Relaxed structures: P6/mmm ZrB2(10-11) on Im-3m Nb(110)

2 cells of ZrB2(10-11) on 4 of Nb(110), with [1-210] along [001]; the film is strained by +4.1% and +3.9% in the plane and −0.7% along its normal. The learned potential PET-MAD placed the film on the substrate, for up to three pairs of terminations. DFT then relaxed up to 6 Å on each side of the interface, with the rest of the substrate held and the rest of the film rigid, and the same atoms of each slab alone.

The interface (24 B, 20 Nb and 12 Zr atoms), relaxed in r2SCAN+rVV10:
56
Lattice="1.9019 2.6897 0 -7.6077 5.3795 0 0 0 35.84" pbc="T T F"
Nb -0.954 2.686 6.65
Nb 1.899 2.686 6.65
Nb -4.757 5.376 6.65
Nb -1.904 5.376 6.65
Nb 0.949 1.343 8.875
Nb -2.855 4.033 8.875
Nb -0.002 4.033 8.875
Nb -3.806 6.723 8.875
Nb 0 0 11.222
Nb -3.804 2.69 11.222
Nb -0.951 2.69 11.222
Nb -4.755 5.38 11.222
Nb -1.79 1.438 13.542
Nb -2.916 3.935 13.472
Nb -3.852 6.591 13.542
Nb -6.582 6.819 13.471
Nb -2.107 5.052 15.728
Nb -7.365 5.686 15.728
Nb -0.482 3.055 16.175
Nb -4.94 4.82 16.175
B -0.757 1.385 17.876
B -3.457 5.636 17.876
Zr -2.787 3.015 18.26
Zr -5.67 7.007 18.26
B -0.246 3.129 18.594
B -4.93 4.573 18.594
B -1.17 3.836 20.028
B -5.905 5.208 20.028
Zr -0.457 1.302 20.381
Zr -3.278 5.381 20.381
B -2.591 2.841 20.752
B -5.44 6.88 20.752
B 1.233 2.158 22.183
B -3.522 3.503 22.183
Zr -0.915 3.672 22.539
Zr -5.665 5.024 22.539
B -0.198 1.153 22.9
B -3.051 5.187 22.9
B -1.142 1.819 24.328
B -3.995 5.854 24.328
Zr -3.272 3.326 24.689
Zr -6.125 7.361 24.689
B -0.665 3.501 25.041
B -5.42 4.846 25.041
B -1.601 4.161 26.494
B -6.356 5.506 26.494
Zr -0.897 1.645 26.804
Zr -3.75 5.68 26.804
B -3.032 3.157 27.208
B -5.885 7.192 27.208
B 0.753 2.499 28.745
B -4.002 3.844 28.745
Zr -1.378 4.003 28.953
Zr -6.132 5.348 28.953
B -0.711 1.515 29.203
B -3.563 5.55 29.203

The strained slab of P6/mmm ZrB2(10-11) alone (24 B and 12 Zr atoms), relaxed in r2SCAN+rVV10:
36
Lattice="1.9019 2.6897 0 -7.6077 5.3795 0 0 0 25.6" pbc="T T F"
B -0.575 1.422 7.221
B -3.428 5.456 7.221
Zr -2.805 2.998 7.43
Zr -5.658 7.033 7.43
B -0.149 3.138 7.713
B -4.904 4.482 7.713
B -1.144 3.841 9.179
B -5.899 5.186 9.179
Zr -0.427 1.317 9.615
Zr -3.28 5.351 9.615
B -2.58 2.839 9.907
B -5.433 6.874 9.907
B 1.248 2.15 11.374
B -3.507 3.495 11.374
Zr -0.914 3.679 11.726
Zr -5.669 5.024 11.726
B -0.188 1.148 12.087
B -3.041 5.183 12.087
B -1.132 1.815 13.515
B -3.985 5.849 13.515
Zr -3.262 3.322 13.876
Zr -6.115 7.357 13.876
B -0.655 3.497 14.228
B -5.41 4.842 14.228
B -1.591 4.157 15.681
B -6.346 5.502 15.681
Zr -0.887 1.641 15.991
Zr -3.74 5.676 15.991
B -3.022 3.153 16.395
B -5.875 7.187 16.395
B 0.762 2.494 17.933
B -3.992 3.839 17.933
Zr -1.368 3.999 18.14
Zr -6.123 5.344 18.14
B -0.701 1.51 18.39
B -3.554 5.545 18.39
